Relaxed point defects in ZrGe2O6 (P-31m)

Each is one defect in a periodic cell, named by the atoms that it adds and removes. Nearby atoms may have rearranged, and its site needn't be the most stable one. Unless it was free, the lattice is the bulk crystal's, which may come from another functional.

Ge in place of one O atom (Ge17O47Zr8, charge -2), loosely relaxed in r2SCAN:
72
Lattice="9.7411 0 0 4.8705 8.436 0 2.4353 -4.218 9.1586" pbc="T T T"
Zr 4.723 -0.005 0.036
Zr 7.315 4.242 0.026
Zr 12.17 4.198 0.024
Ge 2.116 -0.005 0.675
O 6.658 0.004 1.242
O 8.902 1.498 1.283
O 4.227 1.585 1.293
O 6.534 2.76 1.285
O 11.287 2.919 1.275
O 4.142 4.237 1.273
O 9.019 4.203 1.276
O 6.424 5.52 1.278
O 11.402 5.685 1.274
O 9.084 6.844 1.29
O 13.783 6.957 1.28
Ge 7.306 1.405 2.316
Ge 9.751 2.811 2.309
Ge 4.934 2.861 2.309
Ge 4.878 5.63 2.303
Ge 9.806 5.58 2.31
Ge 12.185 7.036 2.306
Ge 2.509 1.43 2.405
Ge 7.37 7.006 2.412
O 13.037 5.705 3.347
O 5.773 -1.5 3.364
O 10.556 -1.522 3.411
O 8.028 0.001 3.359
O 5.773 1.509 3.382
O 10.553 1.513 3.395
O 8.168 2.734 3.355
O 13.065 2.777 3.37
O 5.577 4.23 3.375
O 10.453 4.21 3.375
O 8.195 5.665 3.374
O 3.222 0 3.555
Zr 4.932 -0.011 4.577
Zr 9.755 0.006 4.573
Zr 7.274 4.192 4.593
Zr 12.145 4.243 4.599
O 6.42 -2.641 5.746
O 11.294 2.658 5.734
O 8.987 4.221 5.744
O 3.982 -1.472 5.813
O 8.842 -1.45 5.819
O 3.985 1.452 5.812
O 8.836 1.472 5.806
O 6.396 2.719 5.801
O 13.833 4.221 5.763
O 6.401 5.703 5.791
O 6.578 0.02 5.89
O 11.407 -0.02 5.861
Ge 4.836 -2.798 6.793
Ge 9.669 -2.789 6.806
Ge 9.706 2.801 6.782
Ge 14.536 2.78 6.812
Ge 7.283 -1.395 6.901
Ge 12.145 -1.421 6.871
Ge 7.279 1.421 6.902
Ge 12.148 1.397 6.868
O 10.575 4.217 7.589
O 3.249 -2.756 7.845
O 8.125 2.762 7.847
O 15.198 4.209 7.773
O 8.127 -2.728 7.878
O 5.696 -1.526 7.916
O 10.575 -1.547 7.917
O 8.007 0.006 7.942
O 12.862 -0.008 7.913
O 5.702 1.537 7.925
O 10.564 1.52 7.895
O 12.989 2.719 7.872
Zr 11.83 -4.193 9.11

Ge in place of one O atom (Ge17O47Zr8, charge +3, atomic moments summing to 0.8 μB), loosely relaxed in r2SCAN:
72
Lattice="9.7411 0 0 4.8705 8.436 0 2.4353 -4.218 9.1586" pbc="T T T"
Ge 2.204 1.12 0.412
O 4.021 1.422 1.078
O 11.315 2.792 1.133
O 6.688 -0.011 1.224
O 6.454 2.716 1.2
O 4.116 4.215 1.231
O 9.034 4.218 1.237
O 11.282 5.778 1.231
O 8.948 1.437 1.258
O 6.47 5.774 1.252
O 13.733 6.912 1.267
O 8.843 6.992 1.321
Ge 4.848 2.799 2.193
Ge 7.31 1.427 2.276
Ge 9.752 2.8 2.26
Ge 4.886 5.603 2.276
Ge 9.758 5.588 2.304
Ge 12.184 7.02 2.351
Ge 7.373 6.877 2.464
Ge 2.431 1.283 2.859
O 5.676 1.462 3.236
O 10.599 -1.408 3.273
O 8.167 2.723 3.303
O 5.605 4.198 3.279
O 10.518 4.176 3.276
O 5.738 -1.533 3.354
O 7.952 0.015 3.375
O 13.079 2.736 3.373
O 8.222 5.584 3.392
O 13.069 5.711 3.35
O 10.498 1.521 3.474
O 3.2 -0.18 3.554
Zr 5.047 -0.005 4.624
Zr 7.26 4.13 4.576
Zr 12.148 4.28 4.603
Zr 9.615 -0.039 4.659
O 3.991 -1.466 5.795
O 11.383 0 5.814
O 3.982 1.437 5.757
O 6.441 2.646 5.787
O 9.027 4.185 5.811
O 13.891 4.212 5.753
O 6.43 5.698 5.791
O 8.808 -1.494 5.869
O 6.593 -0.039 5.95
O 8.87 1.48 5.884
O 11.313 2.773 5.857
O 11.309 5.733 5.851
Ge 4.824 -2.798 6.73
Ge 14.576 2.771 6.73
Ge 9.713 -2.806 6.809
Ge 12.147 -1.401 6.831
Ge 12.141 1.381 6.822
Ge 7.325 1.396 6.931
Ge 9.736 2.821 6.899
Ge 7.272 -1.437 7.014
O 13.059 2.667 7.848
O 15.232 4.194 7.819
O 3.276 -2.768 7.877
O 8.159 -2.791 7.918
O 10.586 -1.517 7.899
O 12.874 -0.006 7.871
O 10.605 1.518 7.931
O 5.732 1.562 7.907
O 8.153 2.767 7.941
O 5.619 -1.55 7.994
O 7.997 -0.011 8.002
O 10.453 4.285 7.981
Zr 9.782 -0.006 9.146
Zr 14.563 0.158 9.122
Zr 16.736 4.099 9.073
Zr 12.371 4.074 9.152

Ge in place of one O atom (Ge17O47Zr8, charge +1, atomic moments summing to 0.8 μB), loosely relaxed in r2SCAN:
72
Lattice="9.7411 0 0 4.8705 8.436 0 2.4353 -4.218 9.1586" pbc="T T T"
Ge 7.032 7.453 0.868
O 8.914 6.985 1.012
O 6.398 5.588 1.102
O 6.697 0.004 1.192
O 4.106 1.446 1.236
O 8.907 1.515 1.241
O 6.472 2.701 1.218
O 11.321 2.745 1.219
O 4.138 4.209 1.22
O 9.014 4.235 1.235
O 11.311 5.738 1.185
O 13.835 6.998 1.271
Ge 9.709 5.661 2.2
Ge 2.489 1.414 2.308
Ge 7.329 1.412 2.285
Ge 4.89 2.82 2.258
Ge 9.779 2.835 2.271
Ge 4.885 5.605 2.256
Ge 12.192 7.011 2.262
Ge 2.402 -1.313 3.091
O 5.683 -1.452 3.23
O 7.975 -0.011 3.339
O 5.767 1.515 3.32
O 10.579 1.459 3.307
O 8.207 2.714 3.321
O 13.056 2.763 3.301
O 5.64 4.221 3.28
O 10.472 4.25 3.279
O 13.011 5.675 3.274
O 8.244 5.643 3.439
O 10.42 -1.57 3.575
O 3.22 0.151 3.723
Zr 12.144 4.222 4.536
Zr 5.039 0.025 4.615
Zr 9.632 0.108 4.621
Zr 7.312 4.084 4.603
O 13.892 4.209 5.733
O 4.041 -1.47 5.831
O 8.866 -1.467 5.794
O 11.388 -0.034 5.836
O 4.007 1.452 5.819
O 8.83 1.539 5.828
O 6.415 2.68 5.81
O 11.299 2.704 5.778
O 9.046 4.229 5.81
O 6.506 5.664 5.78
O 11.325 5.734 5.795
O 6.646 0.019 5.872
Ge 9.749 -2.81 6.717
Ge 12.199 -1.418 6.841
Ge 12.15 1.382 6.834
Ge 9.745 2.83 6.839
Ge 14.563 2.774 6.799
Ge 4.893 -2.807 6.854
Ge 7.321 -1.406 6.875
Ge 7.296 1.412 6.946
O 8.217 -2.717 7.843
O 13.011 2.726 7.842
O 15.251 4.192 7.815
O 3.318 -2.754 7.902
O 10.629 -1.59 7.873
O 5.75 -1.499 7.914
O 8.042 -0.013 7.918
O 12.864 -0.009 7.901
O 5.708 1.507 7.928
O 10.554 1.479 7.881
O 8.127 2.777 7.861
O 10.521 4.211 7.891
Zr 11.961 -4.119 9.034
Zr 7.483 -4.169 9.092
Zr 9.768 -0.087 9.111
Zr 4.86 -0.016 9.139

Ge in place of one O atom (Ge17O47Zr8, charge +5, atomic moments summing to 0.7 μB), loosely relaxed in r2SCAN:
72
Lattice="9.7411 0 0 4.8705 8.436 0 2.4353 -4.218 9.1586" pbc="T T T"
Ge 2.35 1.357 0.044
Zr 7.348 4.227 0.001
Zr 9.937 8.207 0.018
O 3.856 1.384 1.238
O 8.931 1.426 1.239
O 6.44 2.709 1.197
O 11.412 2.669 1.238
O 4.106 4.219 1.233
O 9.064 4.191 1.242
O 6.46 5.784 1.245
O 6.652 -0.018 1.257
O 11.271 5.796 1.265
O 8.845 6.946 1.324
O 13.697 6.915 1.27
Ge 4.903 2.865 2.227
Ge 7.309 1.42 2.273
Ge 9.728 2.77 2.273
Ge 4.874 5.631 2.272
Ge 9.754 5.563 2.339
Ge 12.168 7.033 2.404
Ge 7.372 6.861 2.469
Ge 2.519 1.466 2.711
O 5.676 1.486 3.242
O 10.601 -1.423 3.27
O 10.588 1.439 3.322
O 8.172 2.704 3.314
O 10.536 4.139 3.277
O 5.622 4.242 3.282
O 5.715 -1.54 3.393
O 3.137 -0.072 3.378
O 7.951 0.026 3.393
O 13.145 2.805 3.419
O 8.222 5.59 3.419
O 13.068 5.72 3.364
Zr 9.649 -0.053 4.638
Zr 5.015 0.032 4.598
Zr 7.231 4.115 4.578
Zr 12.167 4.287 4.612
O 3.943 -1.446 5.772
O 11.388 -0.006 5.819
O 3.966 1.434 5.767
O 6.432 2.626 5.788
O 9.027 4.15 5.781
O 13.898 4.215 5.78
O 6.445 -2.692 5.856
O 8.824 -1.499 5.877
O 8.874 1.459 5.866
O 11.309 2.779 5.874
O 6.452 5.667 5.858
O 6.542 -0.065 5.973
Ge 4.798 -2.805 6.562
Ge 14.574 2.765 6.722
Ge 9.705 -2.809 6.849
Ge 12.122 -1.388 6.848
Ge 12.132 1.373 6.821
Ge 7.33 1.375 6.913
Ge 9.725 2.792 6.891
Ge 7.296 -1.444 7.011
O 3.341 -2.806 7.919
O 8.121 -2.812 7.949
O 10.593 -1.533 7.931
O 12.885 -0.029 7.895
O 10.607 1.517 7.937
O 5.743 1.563 7.912
O 13.074 2.626 7.876
O 8.147 2.762 7.924
O 15.203 4.169 7.859
O 5.57 -1.58 8.038
O 7.991 -0.022 7.998
O 10.441 4.295 8.01
Zr 14.558 0.274 9.141
Zr 16.719 4.074 9.082

Ge in place of one O atom (Ge17O47Zr8, charge -1, atomic moments summing to 0.7 μB), loosely relaxed in r2SCAN:
72
Lattice="9.7411 0 0 4.8705 8.436 0 2.4353 -4.218 9.1586" pbc="T T T"
Zr 4.871 0 0.044
Zr 7.307 4.225 0.019
Zr 12.173 4.215 0.017
Ge 2.009 -0.003 0.711
O 6.719 -0.001 1.212
O 4.238 1.536 1.261
O 8.919 1.502 1.28
O 6.534 2.737 1.275
O 11.307 2.92 1.279
O 4.155 4.217 1.266
O 9.025 4.222 1.259
O 6.443 5.521 1.283
O 11.404 5.702 1.266
O 9.101 6.905 1.262
O 13.797 6.941 1.278
Ge 7.329 1.411 2.325
Ge 4.938 2.838 2.296
Ge 9.761 2.83 2.294
Ge 4.893 5.607 2.303
Ge 9.808 5.602 2.283
Ge 12.211 7.023 2.319
Ge 2.503 1.444 2.417
Ge 7.365 6.997 2.425
O 13.052 5.693 3.348
O 5.784 -1.498 3.356
O 10.569 -1.513 3.392
O 8.04 0.001 3.354
O 5.775 1.484 3.358
O 10.575 1.528 3.39
O 8.185 2.739 3.351
O 13.082 2.766 3.362
O 5.604 4.21 3.365
O 10.451 4.227 3.361
O 8.218 5.676 3.362
O 3.207 -0.004 3.54
Zr 4.919 -0.022 4.578
Zr 9.751 0.018 4.581
Zr 7.297 4.195 4.593
Zr 12.127 4.243 4.593
O 13.837 4.222 5.727
O 3.983 -1.477 5.826
O 8.821 -1.449 5.796
O 3.961 1.454 5.794
O 8.842 1.477 5.817
O 6.401 2.711 5.775
O 11.281 2.716 5.804
O 9.002 4.22 5.794
O 6.407 5.716 5.767
O 11.276 5.735 5.812
O 6.568 0.004 5.879
O 11.401 -0.002 5.86
Ge 4.815 -2.797 6.844
Ge 9.67 -2.781 6.758
Ge 9.689 2.799 6.835
Ge 14.536 2.778 6.763
Ge 7.272 -1.4 6.904
Ge 12.138 -1.411 6.869
Ge 7.271 1.412 6.891
Ge 12.14 1.404 6.88
O 15.177 4.213 7.733
O 10.465 4.218 7.812
O 3.215 -2.753 7.86
O 8.141 -2.736 7.863
O 10.561 -1.55 7.897
O 5.691 -1.516 7.93
O 7.998 0 7.935
O 12.859 0 7.915
O 5.69 1.543 7.903
O 10.559 1.512 7.914
O 13.004 2.734 7.862
O 8.092 2.755 7.86
Zr 16.621 4.232 9.082
